Relaxed structures from a DFT study of the aqueous half-reaction [CrCl(H2O)5]²⁺ + e⁻ ⇌ [CrCl(H2O)4]⁺ + H2O

They can include metastable forms and fragments. Learned potentials proposed many of the starting structures.

A dissolved species (1 Cl, 1 Cr, 8 H and 4 O atoms, charge +1, quintet), relaxed in B3LYP-D4 in a continuum of water:
14
pbc="F F F"
Cr 0.156 0.381 0.497
Cl 1.79 2.032 0.83
O 1.39 -1.086 1.29
O -1.355 -1.079 0.495
O -1.27 1.812 0.019
O 0.498 -0.189 -1.774
H 2.338 -0.887 1.359
H 1.326 -1.984 0.923
H -2.179 -0.884 0.019
H -1.625 -1.449 1.352
H -2.003 1.554 -0.565
H -0.952 2.67 -0.309
H 0.63 -1.136 -1.941
H 1.257 0.245 -2.195

A dissolved species (1 Cl, 1 Cr, 10 H and 5 O atoms, charge +1, quintet), relaxed in B3LYP-D4 in a continuum of water:
17
pbc="F F F"
Cr 0.143 -0.511 -0.05
Cl 0.403 -2.839 -0.42
O 1.432 -0.341 2.052
O -1.586 -0.838 1.081
O 1.92 -0.097 -1.078
O -1.149 -0.008 -2.096
O -0.071 1.588 0.252
H 2.114 0.348 2.064
H 0.894 -0.166 2.84
H -2.052 -1.68 0.95
H -2.269 -0.147 1.075
H 2.231 -0.766 -1.711
H 1.981 0.757 -1.536
H -1.007 0.865 -2.495
H -2.111 -0.072 -1.984
H -0.004 1.899 1.17
H -0.869 2.006 -0.112

A dissolved species (1 Cl, 1 Cr, 6 H and 3 O atoms, charge +1, quintet), relaxed in B3LYP-D4 in a continuum of water:
11
pbc="F F F"
Cr -0.252 -0.227 -0.351
Cl -1.586 -1.33 -1.898
O -1.189 1.562 -0.712
O 0.969 0.773 0.984
O 0.78 -1.939 0.111
H 0.394 -2.807 -0.093
H 1.397 0.285 1.708
H -0.725 2.401 -0.543
H 1.219 -2.023 0.975
H -1.688 1.679 -1.538
H 0.683 1.624 1.357

A dissolved species (1 Cl, 1 Cr, 8 H and 4 O atoms, charge +1, quintet), relaxed in B3LYP-D4 in a continuum of water:
14
pbc="F F F"
Cr -0.037 0.15 -0.719
Cl 1.345 0.014 -2.613
O -0.728 -1.781 -1.019
O -1.562 0.423 0.711
O 0.377 2.17 -0.49
O 1.428 -0.467 1.023
H 0.213 2.572 0.38
H -1.036 -2.283 -0.245
H -1.38 0.088 1.606
H 1.225 -1.298 1.482
H 1.235 2.51 -0.794
H -0.182 -2.391 -1.542
H -2.454 0.107 0.489
H 1.556 0.185 1.731

A dissolved species with 12 outer waters (1 Cl, 1 Cr, 34 H and 17 O atoms, charge +1, quintet), relaxed in B3LYP-D4 in a continuum of water:
53
pbc="F F F"
Cr 0.614 -0.074 -0.381
Cl 1.112 -2.403 -0.841
O 1.785 0.285 1.817
O -1.1 -0.634 0.644
O 2.406 0.521 -1.263
O -0.44 0.335 -2.685
O -0.019 1.978 -0.202
H 2.724 0.348 1.546
H 1.744 -0.518 2.391
H -1.891 -0.818 0.057
H -1.429 0.013 1.33
H 3.19 0.341 -0.685
H 2.428 1.481 -1.488
H 0.14 0.852 -3.295
H -1.178 0.931 -2.445
H 0.033 2.314 0.727
H -0.962 2.039 -0.488
O -5.344 -2.379 -0.179
H -6.181 -1.931 -0.381
H -5.364 -2.508 0.783
O -1.481 -2.164 -2.879
H -0.838 -2.612 -2.299
H -1.084 -1.263 -2.975
O 1.844 3.126 -1.862
H 2.28 3.939 -1.566
H 1.103 2.954 -1.235
O 0.348 2.436 2.436
H 1.01 1.697 2.373
H 0.776 3.173 2.896
O 3.582 -2.659 1.176
H 3.037 -2.528 1.984
H 2.907 -2.705 0.467
O -0.719 -2.837 2.298
H -1.421 -2.754 2.961
H -0.875 -2.093 1.669
O 1.723 -2.076 3.193
H 0.821 -2.42 2.958
H 1.79 -2.121 4.158
O -1.986 1.024 2.552
H -2.722 1.563 2.224
H -1.228 1.648 2.634
O 1.253 1.853 -4.233
H 1.504 2.456 -3.498
H 0.799 2.413 -4.88
O -3.134 -0.972 -1.018
H -2.69 -1.503 -1.723
H -3.93 -1.476 -0.723
O -2.493 1.682 -1.321
H -2.91 0.797 -1.192
H -3.192 2.279 -1.625
O 4.269 -0.095 0.601
H 5.209 0.127 0.673
H 4.18 -1.061 0.815

A dissolved species with 12 outer waters (1 Cl, 1 Cr, 34 H and 17 O atoms, charge +1, quintet), relaxed in B3LYP-D4 in a continuum of water:
53
pbc="F F F"
Cr 0.386 -0.937 -0.461
Cl 0.515 -3.323 -0.976
O 2.083 -1.102 1.273
O -1.184 -1.289 0.859
O 1.924 -0.547 -1.833
O -1.442 -0.459 -2.27
O 0.252 1.155 -0.123
H 2.572 -0.257 1.417
H 1.592 -1.267 2.103
H -1.839 -2.013 0.643
H -1.745 -0.506 1.105
H 2.607 -1.264 -1.929
H 2.398 0.307 -1.668
H -0.868 -0.32 -3.06
H -1.888 -1.321 -2.412
H 0.417 1.521 0.795
H -0.608 1.537 -0.421
O 3.321 1.366 1.606
H 2.478 1.737 1.954
H 3.318 1.642 0.667
O 0.132 -1.545 3.266
H 0 -2.359 3.775
H -0.418 -1.64 2.453
O -2.261 1.735 -0.995
H -2.13 0.95 -1.589
H -2.568 2.467 -1.55
O -1.075 0.93 3.78
H -0.675 0.032 3.748
H -1.733 0.924 3.053
O -2.764 0.811 1.51
H -3.688 0.544 1.627
H -2.723 1.267 0.635
O 0.254 4.927 2.175
H -0.48 5.146 1.579
H 1.009 5.422 1.818
O -2.31 -3.106 -2.362
H -1.396 -3.394 -2.15
H -2.597 -3.649 -3.113
O -3.023 -3.146 0.292
H -2.964 -3.201 -0.689
H -3.906 -2.79 0.477
O 0.777 2.215 2.255
H 0.579 3.18 2.24
H 0.144 1.805 2.898
O 0.496 -0.181 -4.197
H 1.124 -0.28 -3.446
H 0.649 0.713 -4.539
O 2.713 1.926 -1.116
H 2.862 2.654 -1.739
H 1.762 1.963 -0.866
O 3.493 -2.72 -1.951
H 3.722 -3.017 -2.846
H 2.707 -3.247 -1.702

A dissolved species with 12 outer waters (1 Cl, 1 Cr, 32 H and 16 O atoms, charge +1, quintet), relaxed in B3LYP-D4 in a continuum of water:
50
pbc="F F F"
Cr 0.958 0.842 1.237
Cl 2.751 2.487 1.098
O 2.311 -0.685 1.517
O -0.502 -0.452 1.911
O -0.493 2.304 1.185
O 0.79 0.379 -1.075
H 3.276 -0.465 1.55
H 2.212 -1.477 0.928
H -1.427 -0.364 1.548
H -0.314 -1.423 1.942
H -1.245 2.19 0.545
H -0.194 3.244 1.09
H 0.511 -0.556 -1.254
H 1.705 0.47 -1.431
O 3.378 1.02 -1.735
H 4.024 0.306 -1.617
H 3.426 1.536 -0.905
O -0.12 -3.144 1.812
H 0.68 -3.233 1.242
H 0.043 -3.678 2.603
O -0.083 -2.108 -1.733
H -0.404 -1.86 -2.632
H -0.887 -2.35 -1.206
O 1.884 -2.865 -0.029
H 1.305 -2.673 -0.805
H 2.579 -3.467 -0.334
O -2.944 -0.307 0.836
H -3.687 -0.197 1.475
H -2.919 0.506 0.282
O 4.888 0.139 1.7
H 4.646 1.068 1.526
H 5.46 -0.111 0.957
O -2.166 -2.793 -0.096
H -1.57 -3.054 0.636
H -2.531 -1.925 0.193
O 0.536 4.804 0.965
H 0.356 5.23 0.111
H 1.441 4.448 0.88
O -2.508 1.981 -0.6
H -3.151 2.697 -0.71
H -2.076 1.848 -1.481
O -1.086 -1.074 -4.087
H -0.483 -1.067 -4.846
H -1.092 -0.146 -3.755
O -1.022 1.401 -2.798
H -0.693 2.163 -3.3
H -0.276 1.128 -2.2
O -5.016 -0.021 2.633
H -4.702 0.117 3.541
H -5.57 -0.817 2.687

A dissolved species with 12 outer waters (1 Cl, 1 Cr, 32 H and 16 O atoms, charge +1, quintet), relaxed in B3LYP-D4 in a continuum of water:
50
pbc="F F F"
Cr 0.294 1.378 0.531
Cl 1.644 3.385 0.534
O 1.687 0.349 1.652
O -1.048 -0.215 0.792
O -1.261 2.477 -0.291
O 0.799 0.481 -1.615
H 2.399 0.907 2.062
H 2.164 -0.446 1.255
H -1.86 -0.083 0.23
H -1.373 -0.349 1.732
H -2.056 1.917 -0.463
H -1.047 2.884 -1.176
H 1.211 -0.415 -1.668
H 1.391 1.109 -2.082
O 1.662 -2.098 -1.603
H 1.809 -2.626 -2.402
H 0.882 -2.491 -1.139
O -1.773 -0.593 3.315
H -0.882 -0.922 3.611
H -2.377 -1.343 3.428
O 3.511 2.039 2.712
H 3.226 2.736 2.087
H 4.428 1.841 2.465
O 2.014 2.776 -2.56
H 2.802 3.023 -3.068
H 2.156 3.119 -1.653
O -1.468 0.565 -3.143
H -0.628 0.425 -2.635
H -1.414 -0.017 -3.915
O -0.736 3.29 -2.816
H 0.241 3.206 -2.861
H -1.063 2.432 -3.159
O 0.792 -1.282 3.806
H 0.945 -2.143 3.356
H 1.119 -0.63 3.15
O -5.704 0.01 -0.772
H -6.216 0.465 -1.46
H -5.946 -0.925 -0.868
O -0.356 -2.789 0.081
H -1.172 -3.253 -0.161
H -0.629 -1.871 0.328
O 1.275 -3.485 2.17
H 1.343 -4.432 2.363
H 0.608 -3.394 1.446
O 2.995 -1.768 0.788
H 2.55 -2.47 1.313
H 2.693 -1.933 -0.133
O -3.003 0.477 -0.878
H -3.973 0.298 -0.888
H -2.657 0.381 -1.796
